Relaxed point defects in WO2F2 (Pmc21)

Each is one defect in a periodic cell, named by the atoms that it adds and removes. Nearby atoms may have rearranged, and its site needn't be the most stable one. Unless it was free, the lattice is the bulk crystal's, which may come from another functional.

One interstitial Cl atom (ClF20O20W10, charge -1), loosely relaxed in r2SCAN+rVV10:
51
Lattice="6.4589 0 -7.6695 -6.4589 7.7552 0 6.4589 3.8776 7.6695" pbc="T T T"
O 0.111 7.677 -5.81
F 4.695 3.893 -4.139
F -1.839 7.976 -4.079
O 6.575 1.923 -3.955
F 1.748 4.023 -4.036
O -0.171 5.785 -3.945
W 6.519 3.667 -3.84
W -0.043 7.531 -3.842
F 1.814 7.664 -3.83
O -0.144 3.892 -2.1
O 6.472 3.874 -2.087
O -0.114 7.739 -2.056
O 6.469 7.748 -2.078
F -4.531 7.279 -0.713
F 1.798 4.008 -0.41
O 0.097 2.036 -0.274
F 4.621 3.835 -0.287
F 1.753 7.668 -0.254
F 8.292 7.683 -0.263
F 4.653 7.751 -0.276
F -1.852 3.795 -0.177
F 8.257 3.789 -0.233
F -1.894 7.683 -0.226
O 6.404 1.957 -0.142
O -0.097 5.837 -0.106
O 6.455 5.834 -0.124
O 6.528 9.74 -0.077
F 11.476 3.991 -0.011
W -0.019 4.074 -0.008
W 6.437 4.088 0.02
W -0.073 7.957 -0.017
W 6.477 8.007 0
W 0.444 0.327 0.113
Cl 2.342 1.365 1.191
O 0.08 3.878 1.747
O 6.412 3.905 1.77
O -0.062 7.803 1.76
O 6.462 7.783 1.759
F 4.563 7.726 3.486
F 1.788 7.864 3.544
F 8.251 3.934 3.575
F 1.867 4.024 3.603
F 4.617 3.994 3.625
F -1.855 7.82 3.621
O -0.011 5.819 3.686
O 6.465 5.808 3.702
O -0.055 9.696 3.745
W -0.027 7.569 3.828
W 6.385 7.558 3.823
W 6.433 3.696 3.901
O 6.47 3.92 5.631

One interstitial Cl atom (ClF20O20W10, charge +1), loosely relaxed in r2SCAN+rVV10:
51
Lattice="6.4589 0 -7.6695 -6.4589 7.7552 0 6.4589 3.8776 7.6695" pbc="T T T"
O -0.041 7.72 -5.873
F 4.769 3.329 -4.275
O 7.242 2.106 -4.148
F 1.759 7.252 -4.104
F 4.818 0.631 -4.047
F 1.6 4.226 -4.006
O 6.026 5.784 -3.95
O -0.513 5.784 -3.872
W 6.46 3.915 -3.829
W -0.053 7.459 -3.829
O -0.195 3.78 -2.052
O 6.233 3.785 -2.1
O 6.304 7.736 -2.1
O 0.064 7.804 -2.104
F 8.197 3.807 -0.456
F 1.793 3.815 -0.415
F -1.82 7.689 -0.365
F 11.127 3.838 -0.32
F 8.163 7.629 -0.299
O -0.037 5.826 -0.219
F -4.64 7.612 -0.18
F 1.797 7.656 -0.214
F 4.56 7.659 -0.237
O 0.051 1.936 -0.052
O 6.453 1.939 -0.09
F -1.806 3.746 -0.058
F 4.607 3.73 -0.078
O 6.366 5.8 -0.146
O 6.397 9.68 -0.119
W 0.01 0.188 0.039
W 0.012 4.091 0.009
W 6.428 4.054 0.034
W -0.019 7.943 -0.007
W 6.369 7.935 0.04
O -0.1 7.72 1.75
O 6.607 3.902 1.777
O 0.17 4.039 1.772
O 6.374 7.769 1.792
Cl 2.218 2.058 2.661
F 4.502 7.52 3.542
F -1.933 8.036 3.527
F 4.783 3.908 3.565
F 8.413 3.893 3.615
F 1.667 7.509 3.594
O 6.588 5.762 3.718
O 0.116 9.632 3.698
W -0.161 7.602 3.829
W 6.597 3.65 3.861
F 1.766 4.474 3.866
W 6.319 7.489 3.868
O 6.557 3.832 5.608

One interstitial Cl atom (ClF20O20W10, charge +3), loosely relaxed in r2SCAN+rVV10:
51
Lattice="6.4589 0 -7.6695 -6.4589 7.7552 0 6.4589 3.8776 7.6695" pbc="T T T"
O 0.73 7.885 -5.987
F -1.552 7.692 -4.619
F 1.903 3.867 -4.311
W 6.37 3.715 -4.058
O 6.329 1.972 -3.985
O 0.304 5.854 -3.983
W 0.143 3.708 -3.814
F 4.58 4.052 -3.83
W 0.084 7.582 -3.788
F 1.855 8.127 -3.705
O 6.477 3.897 -2.058
O -0.327 7.718 -2.096
O 0.393 3.848 -2.008
O 6.286 7.733 -2.046
F -4.748 7.262 -0.638
F 1.644 7.459 -0.48
F -1.53 3.28 -0.389
W 6.598 3.959 -0.279
O 6.576 1.97 -0.17
F 8.43 3.868 -0.201
O -0.3 5.8 -0.171
F 4.473 7.576 -0.202
F 8.055 8.121 -0.222
W 0.084 4.112 -0.109
O 6.561 5.832 -0.142
F -1.906 7.869 -0.077
O 5.982 9.678 -0.123
O 0.735 1.839 0.004
F 4.782 3.846 0.045
W 6.29 7.668 0.033
W -0.067 7.951 0.002
F 1.912 4.172 0.122
F 11.355 4.412 0.35
Cl 1.641 1.381 1.26
O -0.119 3.881 1.749
O 6.725 3.877 1.735
O 0.088 7.763 1.725
O 6.314 7.731 1.787
F 4.608 4.043 3.417
F -1.821 7.842 3.431
W 6.414 3.695 3.485
O -0.086 9.715 3.641
F 1.743 3.916 3.681
O -0.006 5.824 3.692
O 6.438 5.862 3.707
F 1.755 7.917 3.691
W -0.044 7.572 3.867
F 4.823 8.051 3.88
F 8.124 3.985 4.11
O 5.993 3.892 5.566
W -0.106 11.375 7.244

One interstitial Cl atom (ClF20O20W10, atomic moments summing to 0.7 μB), loosely relaxed in r2SCAN+rVV10:
51
Lattice="6.4589 0 -7.6695 -6.4589 7.7552 0 6.4589 3.8776 7.6695" pbc="T T T"
O 0.46 7.819 -5.92
F -1.657 7.924 -4.475
F 4.691 3.862 -4.18
O -0.006 5.811 -4.051
F 1.776 3.923 -4.001
O 6.609 1.925 -3.934
W 6.504 3.673 -3.826
W 0.056 7.551 -3.845
F 1.895 7.734 -3.742
O -0.16 3.919 -2.094
O 6.406 3.883 -2.079
O -0.254 7.698 -2.118
O 6.44 7.746 -2.088
F -4.6 7.649 -0.607
F 1.767 3.962 -0.407
F 1.659 7.59 -0.403
F 8.263 3.789 -0.298
F 8.296 7.637 -0.317
O 0.103 1.95 -0.178
O 6.415 1.943 -0.17
F -1.843 3.649 -0.16
F 4.625 3.81 -0.197
F -1.953 7.722 -0.208
F 4.665 7.735 -0.246
O -0.195 5.818 -0.093
O 6.444 5.822 -0.135
O 6.543 9.703 -0.087
W 0.135 0.203 0.021
W -0.043 4.071 0.002
W 6.453 4.073 0.016
W -0.125 7.949 -0.017
W 6.492 7.949 0
F 11.22 3.807 0.132
O 0.099 3.866 1.749
O -0.051 7.793 1.736
Cl 3.066 1.968 1.769
O 6.5 3.896 1.768
O 6.516 7.725 1.75
F 4.56 4.007 3.446
F 4.609 7.85 3.448
F 1.765 7.873 3.535
F -1.87 7.749 3.567
F 1.851 4.061 3.656
O -0.017 5.806 3.679
O 6.391 5.801 3.745
O -0.128 9.678 3.693
F 8.172 3.922 3.755
W -0.041 7.553 3.826
W 6.402 7.552 3.832
W 6.338 3.67 3.868
O 6.199 3.824 5.615

One interstitial Cl atom (ClF20O20W10, charge +2, atomic moments summing to 0.8 μB), loosely relaxed in r2SCAN+rVV10:
51
Lattice="6.4589 0 -7.6695 -6.4589 7.7552 0 6.4589 3.8776 7.6695" pbc="T T T"
O -0.044 7.709 -5.855
O 7.319 1.997 -4.19
F 4.882 3.222 -4.235
F 1.729 7.172 -4.119
F 4.809 0.58 -4.045
F 1.543 4.204 -3.955
O 5.864 5.881 -3.945
W 6.389 4.2 -3.838
O -0.583 5.719 -3.849
W -0.085 7.391 -3.826
O 6.347 3.889 -2.115
O 0.075 7.776 -2.121
O 6.343 7.805 -2.1
O -0.28 3.74 -2.048
F 1.736 3.829 -0.435
F 8.279 3.85 -0.434
F -1.815 7.773 -0.394
F 11.126 3.848 -0.34
F 4.574 7.637 -0.264
F 8.164 7.663 -0.264
O -0.131 5.81 -0.212
F -4.652 7.601 -0.18
F 1.776 7.553 -0.204
O 6.553 1.945 -0.125
F 4.692 3.706 -0.131
O 6.406 5.816 -0.127
O 6.375 9.688 -0.11
O 0.063 1.92 -0.024
F -1.84 3.685 -0.014
W -0.04 4.084 0.024
W 6.502 4.07 0.019
W -0.015 7.958 -0.009
W -0.001 0.171 0.054
W 6.367 7.94 0.058
O -0.129 7.761 1.749
O 6.654 3.908 1.772
O 0.168 4.022 1.789
O 6.343 7.785 1.814
Cl 2.229 1.988 2.711
F 4.806 3.731 3.544
F 4.444 7.461 3.529
F 8.467 3.896 3.638
F 1.612 7.292 3.575
F -1.944 8.104 3.571
O 6.548 5.745 3.697
O 0.247 9.663 3.678
W 6.642 3.787 3.845
F 1.755 4.479 3.761
W -0.122 7.853 3.831
W 6.251 7.509 3.877
O 6.568 3.863 5.588

One interstitial Cl atom (ClF20O20W10, charge +5), loosely relaxed in r2SCAN+rVV10:
51
Lattice="6.4589 0 -7.6695 -6.4589 7.7552 0 6.4589 3.8776 7.6695" pbc="T T T"
O 0.93 7.752 -5.979
O 6.992 1.947 -4.745
F -1.389 7.881 -4.664
F 4.913 3.354 -4.051
W 6.516 4.217 -4.126
F 1.609 3.637 -3.955
O 0.096 5.705 -3.808
O 6.148 5.89 -3.81
W 0.123 7.443 -3.746
F 1.922 7.789 -3.604
O 6.535 3.8 -2.135
O -0.34 7.888 -2.132
O -0.21 3.671 -1.971
O 6.588 7.884 -2.045
F -4.685 7.679 -0.758
W 6.642 3.89 -0.378
F 1.5 7.371 -0.417
F 1.708 4.302 -0.307
O -0.6 5.892 -0.334
F 4.676 7.689 -0.339
F 8.46 3.878 -0.211
W -0.112 4.245 -0.167
O 6.63 5.809 -0.243
F -2.001 8.045 -0.153
O 6.607 1.987 -0.084
F 8.234 8.003 -0.078
O 6.288 9.659 -0.056
F 4.849 3.908 0.028
W -0.181 7.966 0.019
W 6.454 7.595 0.07
F -1.653 3.327 0.167
F 11.437 4.339 0.326
O 0.635 1.946 0.427
Cl 1.309 1.49 1.699
O 6.777 3.968 1.735
O 0.138 4.338 1.742
O -0.096 7.721 1.742
O 6.326 7.626 1.826
F 4.636 3.535 3.322
W 6.448 3.784 3.43
F 1.76 7.385 3.494
O 0.33 9.712 3.593
O 5.999 5.729 3.701
F -1.763 8.014 3.667
F 4.527 8.046 3.656
F 1.866 4.101 3.771
W 6.247 7.468 3.863
W 0.051 7.91 3.889
F 8.073 4.267 4.128
O 5.974 3.701 5.533
W -0.021 11.346 7.203

One interstitial Cl atom (ClF20O20W10, charge +4, atomic moments summing to 0.8 μB), loosely relaxed in r2SCAN+rVV10:
51
Lattice="6.4589 0 -7.6695 -6.4589 7.7552 0 6.4589 3.8776 7.6695" pbc="T T T"
O 1.093 7.773 -6.046
F -1.418 7.785 -4.766
F 1.83 3.909 -4.254
W 6.434 3.73 -4.105
O 6.477 1.975 -4.049
O 0.205 5.882 -3.871
F 4.635 3.966 -3.848
W 0.037 7.608 -3.665
F 1.822 8.04 -3.519
O 6.538 3.866 -2.078
O 0.288 3.898 -1.987
O 6.196 7.733 -2.024
O -0.563 7.8 -2.043
F -4.785 7.092 -0.812
F 1.485 7.325 -0.562
F -1.466 3.177 -0.285
W 6.68 3.917 -0.312
F 8.511 3.903 -0.237
W -0.001 4.27 -0.152
O -0.621 5.883 -0.177
F 4.417 7.462 -0.16
F 7.941 8.211 -0.216
O 6.612 5.817 -0.147
O 5.809 9.638 -0.111
O 0.216 9.72 -0.148
O 1.212 1.802 -0.009
F 4.869 3.838 0.049
F 1.81 4.464 0.04
W 6.229 7.586 0.045
W -0.132 7.969 0.046
F -1.977 8.104 0.096
F 11.717 4.578 0.431
Cl 1.836 1.282 1.258
O -0.05 3.913 1.712
O 6.829 3.883 1.718
O 0.118 7.732 1.742
O 6.263 7.712 1.809
F 4.607 4.03 3.264
W 6.402 3.679 3.426
F -1.839 7.844 3.387
O -0.1 9.699 3.59
F 1.796 3.999 3.663
O -0.038 5.819 3.716
O 6.388 5.854 3.745
W 6.519 7.581 3.844
F 1.718 7.909 3.768
W -0.08 7.569 3.895
F 4.744 8.041 3.884
F 8.049 3.989 4.196
O 5.837 3.79 5.522
W -0.113 11.234 7.139

N in place of one O atom (F20NO19W10, charge +1), loosely relaxed in r2SCAN+rVV10:
50
Lattice="6.4589 0 -7.6695 -6.4589 7.7552 0 6.4589 3.8776 7.6695" pbc="T T T"
O 6.457 0.919 -5.353
N 6.463 1.99 -4.576
W 6.459 3.676 -4.068
F 1.804 3.87 -4.14
O 0.001 5.734 -4.078
F 4.609 3.946 -3.973
F -1.827 7.711 -3.943
F 1.831 7.716 -3.948
W 0.003 7.445 -3.758
O 6.495 3.677 -2.109
O -0.018 3.874 -2.138
O 6.47 7.834 -2.068
O 0.001 7.788 -2.035
O 0 1.943 -0.301
F -1.834 3.774 -0.317
F 1.784 3.822 -0.296
W 6.484 4.05 -0.331
O 6.478 5.799 -0.32
O -0.051 5.87 -0.29
F 4.656 7.689 -0.277
F 8.281 7.702 -0.265
F -1.829 7.736 -0.24
F 1.804 7.662 -0.22
F 4.666 3.798 -0.104
F 8.306 3.811 -0.092
W -0.031 4.139 -0.125
O 6.488 1.956 -0.027
W -0.007 7.962 0.042
W 6.466 7.965 -0.011
O 6.464 9.731 0.022
F 11.224 3.837 0.295
F -4.753 7.718 0.294
O 6.481 3.934 1.716
O -0.038 4.076 1.661
O 6.457 7.625 1.729
O -0.022 7.668 1.779
W 6.467 3.639 3.464
F 4.642 7.755 3.517
F 1.85 3.973 3.625
F -1.813 7.817 3.601
F 1.811 7.795 3.572
O 0.013 9.649 3.553
O 6.452 5.723 3.743
F 4.661 3.89 3.771
F 8.266 3.908 3.802
O -0.009 5.777 3.78
W 6.452 7.47 3.778
W -0.001 7.529 3.851
O 6.454 3.742 5.607
W 6.464 4.081 7.311

N in place of one O atom (F20NO19W10, charge +3), loosely relaxed in r2SCAN+rVV10:
50
Lattice="6.4589 0 -7.6695 -6.4589 7.7552 0 6.4589 3.8776 7.6695" pbc="T T T"
O 0.024 7.591 -5.964
W -0.005 7.462 -4.236
W 6.449 4.064 -4.084
F 4.664 3.611 -3.932
F 1.867 3.952 -3.901
O -0.005 5.735 -3.888
F -1.787 7.761 -3.876
N 6.456 1.868 -3.783
F 1.766 7.761 -3.816
O 6.427 1.323 -2.682
O 6.454 3.933 -2.078
O 0 3.81 -2.025
O 6.315 7.795 -2.032
F 1.616 7.667 -0.779
F -1.618 7.718 -0.716
W 6.433 4.089 -0.298
F 8.225 7.583 -0.31
O 0.027 1.921 -0.151
W -0.006 4.052 -0.187
O -0.021 5.798 -0.166
O 6.512 9.666 -0.152
F 4.643 3.699 -0.084
F 11.162 3.749 -0.108
O 6.38 5.827 -0.134
F -4.613 7.655 -0.06
F 4.633 7.709 -0.086
F -1.813 3.757 -0.021
F 1.808 3.801 -0.013
F 8.236 3.812 -0.044
O 0.037 9.692 0.001
W 6.456 7.942 0.052
W 0.019 7.956 0.06
O -0.008 3.885 1.811
O 6.417 3.916 1.78
O 0.051 7.671 1.776
O 6.553 7.782 1.847
W 6.463 3.751 3.519
F -1.854 7.684 3.513
O -0.064 9.658 3.648
F 1.781 3.652 3.734
F 8.293 3.824 3.696
O -0.038 5.847 3.744
O 6.549 5.773 3.696
F 1.764 7.715 3.698
F 4.685 7.735 3.666
F 4.656 3.97 3.811
W 6.51 7.532 3.779
W -0.061 7.805 3.902
O 6.531 3.88 5.551
W 6.504 4.059 7.31

N in place of one O atom (F20NO19W10, atomic moments summing to 0.7 μB), loosely relaxed in r2SCAN+rVV10:
50
Lattice="6.4589 0 -7.6695 -6.4589 7.7552 0 6.4589 3.8776 7.6695" pbc="T T T"
N 0.002 7.783 -5.876
F 1.817 3.947 -4.087
F 4.646 3.94 -4.109
O 6.456 1.901 -4.003
O -0.002 5.795 -3.983
F -1.837 7.816 -3.951
W 6.462 3.654 -3.852
F 1.832 7.818 -3.946
W -0.003 7.539 -3.788
O -0.005 3.835 -2.07
O 6.463 3.821 -2.096
O 6.471 7.786 -2.069
O -0.007 7.746 -2.009
F 11.103 3.795 -0.357
F -1.815 3.809 -0.272
F 1.811 3.816 -0.272
F 4.645 3.828 -0.295
F 8.279 3.832 -0.294
F -4.636 7.678 -0.347
F 4.649 7.709 -0.259
F 8.288 7.705 -0.251
O 6.463 5.855 -0.178
F -1.824 7.703 -0.195
F 1.822 7.695 -0.206
O 6.463 1.978 -0.095
O -0.005 5.845 -0.125
O 6.468 9.727 -0.054
W 0.003 0.186 -0.037
O 0.001 1.945 -0.046
W -0.003 4.103 -0.003
W 6.462 4.102 -0.029
W 0 7.984 0.019
W 6.468 7.96 0.005
O 6.459 3.943 1.723
O -0.004 3.912 1.755
O 0.003 7.763 1.783
O 6.465 7.753 1.759
F 4.649 3.935 3.519
F 8.279 3.937 3.512
F 1.819 3.928 3.553
F -1.813 7.802 3.599
F 1.83 7.806 3.588
F 4.647 7.815 3.574
O 0.01 5.789 3.738
O 6.465 5.793 3.69
O 0.007 9.66 3.651
W 6.465 3.651 3.79
W 0.009 7.541 3.841
W 6.461 7.533 3.838
O 6.465 3.843 5.535

N in place of one O atom (F20NO19W10, charge +2, atomic moments summing to 0.8 μB), loosely relaxed in r2SCAN+rVV10:
50
Lattice="6.4589 0 -7.6695 -6.4589 7.7552 0 6.4589 3.8776 7.6695" pbc="T T T"
N 0.006 7.054 -6.282
F -1.747 7.763 -4.368
F 1.744 7.743 -4.34
O 6.467 1.877 -4.178
F 1.8 3.907 -4.055
F 4.661 3.92 -4.09
W 6.463 3.602 -3.847
O -0.015 5.726 -3.813
W -0.007 7.47 -3.844
O 6.454 5.783 -3.745
O 6.467 3.656 -2.072
O -0.015 7.85 -2.135
O 0.03 3.737 -1.98
O 6.458 7.897 -1.998
F -4.608 7.872 -0.41
W 0.021 0.338 -0.26
F 4.677 4.039 -0.26
F 8.298 4.024 -0.299
F 11.093 4.151 -0.347
O -0.059 5.915 -0.278
F 1.799 7.805 -0.28
F -1.832 7.882 -0.29
F -1.798 3.825 -0.202
F 1.833 3.978 -0.184
O 6.494 5.854 -0.225
F 4.701 8.06 -0.174
F 8.202 8.129 -0.154
O 6.479 1.975 -0.028
W 6.49 3.817 -0.027
W 0.007 4.137 0.04
W -0.019 7.831 0.025
O 0.096 2.064 0.068
W 6.46 7.593 0.076
O 6.407 9.967 0.46
O 6.504 3.94 1.73
O -0.025 7.634 1.749
O -0.005 4.112 1.789
O 6.447 7.588 1.825
F 4.657 3.915 3.517
O -0.018 9.622 3.528
F 1.803 3.934 3.569
F 8.276 3.869 3.596
F -1.81 7.775 3.598
F 1.781 7.787 3.573
F 4.669 7.743 3.659
W 6.457 3.593 3.765
O 6.485 5.705 3.799
W -0.011 7.528 3.938
W 6.471 7.453 3.935
O 6.421 3.602 5.57

N in place of one O atom (F40NO39W20, charge -1), loosely relaxed in r2SCAN+rVV10:
100
Lattice="6.4589 -7.7552 7.6695 -6.4589 -7.7552 7.6695 6.4589 -11.6328 -7.6695" pbc="T T T"
N 6.459 -11.543 -5.795
O 6.455 -13.637 -3.939
F 4.609 -11.597 -3.909
W 6.454 -11.878 -3.833
O 6.457 -15.558 -2.067
O 6.45 -11.641 -2.02
F 4.641 -15.586 -0.254
F 8.274 -15.586 -0.254
F 1.818 -11.713 -0.252
F 1.815 -7.845 -0.259
F 1.817 -3.957 -0.266
F 1.827 -15.535 -0.235
F 4.624 -11.692 -0.202
F 4.633 -7.795 -0.241
O 6.46 -17.437 -0.13
O 6.456 -13.559 -0.126
W 6.46 -19.183 0.014
W -0.002 -15.337 0.047
W 6.458 -15.299 0.009
W -0.001 -11.454 0.02
W 6.455 -11.398 -0.025
W -0.002 -7.56 0.008
W 0.002 -3.658 0.002
W 0.001 -19.152 0.135
O 6.457 -11.615 1.75
O 6.458 -19.362 1.768
O -0.004 -15.468 1.807
O 6.457 -15.497 1.765
O -0.001 -11.61 1.776
O 0 -7.742 1.763
O 0.002 -3.873 1.758
F 4.641 -19.305 3.584
F 8.271 -19.307 3.585
F -1.824 -15.429 3.617
F 1.816 -15.434 3.615
F 4.636 -15.438 3.584
F 8.276 -15.442 3.583
F 1.817 -11.555 3.593
F 4.633 -11.574 3.579
F 8.283 -11.579 3.576
F -1.82 -11.549 3.594
F -1.817 -7.688 3.581
F 1.822 -7.691 3.578
F 4.644 -7.683 3.574
F -1.824 -3.849 3.58
F 1.823 -3.847 3.582
O 6.456 -21.332 3.701
O 6.456 -17.458 3.701
O -0.003 -13.571 3.719
O 6.457 -13.589 3.692
O 0.001 -9.703 3.702
O 6.46 -9.726 3.689
O 0.002 -5.843 3.695
F 1.841 -19.353 3.768
O -0.005 -17.456 3.785
W 6.456 -15.708 3.842
W 6.457 -11.833 3.822
W 0.002 -7.954 3.845
W -0.001 -4.089 3.844
W 6.456 -19.588 3.851
W -0.004 -15.72 3.871
W -0.002 -11.83 3.856
O 6.455 -23.262 5.609
O 6.456 -19.407 5.603
O -0.004 -15.488 5.623
O 6.456 -15.535 5.596
O 6.458 -11.655 5.584
O -0.001 -11.633 5.609
O 0.002 -7.772 5.599
F 4.627 -23.289 7.438
F 4.638 -19.467 7.421
F 1.82 -15.555 7.426
F 4.64 -15.596 7.414
F -1.82 -11.689 7.424
F 1.819 -11.693 7.424
F 4.644 -11.706 7.406
F -1.813 -7.828 7.412
F 1.816 -7.83 7.413
F 1.826 -19.449 7.46
O 6.457 -17.454 7.537
O -0.004 -17.401 7.549
O 6.458 -13.572 7.53
O -0.001 -13.532 7.543
O 0.001 -9.674 7.541
F -4.641 -7.82 7.461
F 4.645 -7.826 7.46
O 6.456 -25.125 7.552
O 6.457 -21.322 7.555
O 6.464 -9.676 7.555
W -0.002 -15.286 7.688
W 0 -11.424 7.692
O 0 -15.46 9.434
O -0.001 -11.597 9.443
F 1.82 -15.442 11.24
F -1.818 -11.552 11.258
F 1.815 -11.552 11.26
O 0.001 -13.578 11.381
W 0.002 -15.727 11.533
W -0.002 -11.837 11.534
O 0.003 -15.529 13.254

Se in place of one F atom (F19O20SeW10, charge -1), relaxed in r2SCAN+rVV10:
50
Lattice="6.4589 0 -7.6695 -6.4589 7.7552 0 6.4589 3.8776 7.6695" pbc="T T T"
W 6.326 0.184 -7.647
O -0.282 7.726 -5.912
Se 2.101 7.951 -4.19
F 1.78 3.965 -4.122
F 4.613 4.204 -4.098
F -1.979 7.834 -4.079
O 6.164 1.944 -3.896
O -0.161 5.725 -3.926
W 6.38 3.67 -3.827
W -0.105 7.521 -3.802
O -0.043 3.826 -2.064
O 6.42 3.912 -2.071
O 6.634 7.723 -2.114
O -0.195 7.701 -1.972
F 11.005 3.735 -0.431
F 4.682 7.632 -0.401
F 8.281 3.778 -0.292
F -1.877 3.871 -0.265
F 1.828 7.694 -0.342
F 1.765 3.714 -0.24
F 4.635 3.849 -0.219
F 8.317 7.717 -0.181
O 6.427 9.705 -0.188
O -0.154 1.94 -0.097
O 6.429 1.965 -0.149
O 0.02 5.805 -0.096
O 6.511 5.833 -0.127
W -0.047 4.059 0.01
W 6.469 4.08 -0.002
F -4.739 7.722 -0.04
W 0.003 7.964 -0.042
W 6.478 7.955 -0.037
F -1.835 7.652 0.085
O 6.401 7.803 1.719
O -0.061 3.87 1.769
O 6.495 3.899 1.751
O 0.214 7.801 1.755
F 8.336 4.031 3.545
F 4.579 7.647 3.536
F 1.767 3.656 3.569
F 4.699 3.898 3.589
F -1.6 7.802 3.566
F 2.041 7.907 3.602
O 0.248 5.801 3.657
O 6.482 5.816 3.673
O 0.148 9.715 3.711
W 6.535 3.71 3.848
W 0.231 7.55 3.779
W 6.415 7.585 3.838
O 6.537 3.901 5.602

Se in place of one F atom (F19O20SeW10, charge +1), loosely relaxed in r2SCAN+rVV10:
50
Lattice="6.4589 0 -7.6695 -6.4589 7.7552 0 6.4589 3.8776 7.6695" pbc="T T T"
O 0.075 7.78 -5.879
F 4.588 3.996 -4.113
F 1.758 4.091 -4.113
O -0.211 5.76 -4.077
W -0.107 7.512 -4.125
O 6.353 1.934 -4.026
W 6.4 3.667 -3.917
F -1.849 7.861 -3.595
Se 2.056 7.773 -2.977
O -0.04 3.872 -2.096
O 6.398 3.852 -2.088
O 0.396 7.801 -2.116
O 6.456 7.77 -2.144
F -1.692 7.662 -0.626
F 1.814 3.761 -0.296
F 8.264 7.588 -0.324
F 4.658 7.75 -0.338
O -0.009 1.943 -0.181
F -1.809 3.84 -0.25
F 4.594 3.769 -0.161
F 8.254 3.84 -0.196
W 6.418 4.07 -0.157
O 0.067 5.833 -0.154
O 6.389 5.81 -0.203
O 6.469 1.974 -0.127
F 1.879 7.725 -0.057
W 0.037 7.97 -0.055
O 6.556 9.712 -0.137
F 11.167 3.749 -0.017
W 0.011 4.091 -0.038
F -4.587 7.73 -0.038
W 6.476 7.966 -0.035
O 0.004 3.895 1.745
O 6.448 7.729 1.711
O -0.165 7.771 1.7
O 6.434 3.921 1.751
F 1.743 7.87 3.44
F 4.6 7.654 3.527
W 6.456 3.695 3.6
F 1.776 3.887 3.624
F -1.902 7.792 3.582
O -0.097 9.708 3.623
F 8.292 3.859 3.711
O -0.023 5.803 3.671
O 6.559 5.801 3.689
F 4.649 4.047 3.784
W -0.046 7.55 3.775
W 6.426 7.551 3.811
O 6.504 3.869 5.594
W 6.512 4.077 7.393

Se in place of one F atom (F19O20SeW10, charge +3), loosely relaxed in r2SCAN+rVV10:
50
Lattice="6.4589 0 -7.6695 -6.4589 7.7552 0 6.4589 3.8776 7.6695" pbc="T T T"
O 0.42 7.849 -5.775
Se 1.637 8.681 -4.738
F 4.398 0.282 -4.369
O 6.757 1.931 -4.103
W 6.509 4.005 -4.004
O -0.265 5.795 -3.977
F 4.748 3.502 -3.914
F 1.735 4.124 -3.917
W -0.396 7.525 -3.852
O -0.181 3.838 -2.073
O 6.576 3.888 -2.097
O -0.284 7.792 -2.13
O 6.399 7.775 -2.091
F 1.723 7.49 -0.524
F 8.287 7.592 -0.357
F 1.711 3.875 -0.289
W 6.567 4.068 -0.255
O -0.197 5.815 -0.17
O 6.473 5.801 -0.158
F -4.553 7.745 -0.176
F 4.718 7.727 -0.181
O 0.024 1.937 -0.138
F -1.902 3.677 -0.139
F 8.385 3.867 -0.07
W -0.11 4.084 -0.081
F -1.815 7.847 -0.122
O 0.187 9.706 -0.131
O 6.609 9.71 -0.086
F 4.777 3.695 -0.033
W 0.022 7.969 0.004
W 6.53 7.966 0.049
F 11.305 3.719 0.338
O -0.021 3.946 1.771
O 6.608 3.887 1.795
O 0.143 7.759 1.753
O 6.581 7.752 1.804
F -1.818 7.731 3.484
F 4.62 7.672 3.456
W 6.505 3.748 3.554
F 1.895 3.883 3.602
F 4.672 3.893 3.671
O -0.076 5.797 3.693
O 6.547 5.762 3.717
F 1.831 7.608 3.682
O 0.033 9.658 3.671
W 6.414 7.526 3.829
W 0.013 7.771 3.84
F 8.298 3.846 3.949
O 6.339 3.873 5.613
W 6.535 4.073 7.363

Se in place of one F atom (F19O20SeW10, atomic moments summing to 0.6 μB), relaxed in r2SCAN+rVV10:
50
Lattice="6.4589 0 -7.6695 -6.4589 7.7552 0 6.4589 3.8776 7.6695" pbc="T T T"
W 6.305 0.186 -7.652
O -0.333 7.741 -5.916
F 1.81 3.977 -4.12
F 4.662 4.14 -4.074
F -2.028 7.953 -4.071
Se 2.114 8.171 -4.144
O -0.023 5.818 -3.965
O 6.302 1.937 -3.947
W 6.448 3.687 -3.828
W -0.224 7.552 -3.792
O -0.001 3.848 -2.084
O 6.472 3.878 -2.075
O 6.599 7.702 -2.094
O -0.295 7.695 -2.011
F 10.998 3.725 -0.456
F 1.774 7.707 -0.456
F 4.682 7.614 -0.361
F 1.776 3.694 -0.253
F 8.273 3.739 -0.255
F 4.643 3.846 -0.265
F -1.851 3.881 -0.285
F 8.308 7.714 -0.198
O 6.418 9.692 -0.158
O -0.163 1.939 -0.119
O 6.4 1.942 -0.135
O 0.039 5.808 -0.111
O 6.519 5.816 -0.111
W -0.027 4.06 0.007
W 6.466 4.066 0.014
F -1.845 7.618 0.047
F -4.765 7.722 -0.03
W -0.014 7.947 -0.002
W 6.476 7.946 -0.009
O 6.424 7.785 1.749
O -0.031 3.878 1.764
O 6.456 3.877 1.767
O 0.214 7.781 1.757
F 8.298 3.978 3.543
F -1.624 7.715 3.535
F 1.831 3.74 3.559
F 4.675 3.893 3.606
F 4.646 7.828 3.58
F 2.016 7.886 3.61
O 0.25 5.782 3.674
O 6.465 5.796 3.688
O 0.089 9.659 3.716
W 6.501 3.654 3.849
W 0.213 7.532 3.817
W 6.461 7.542 3.831
O 6.525 3.86 5.598
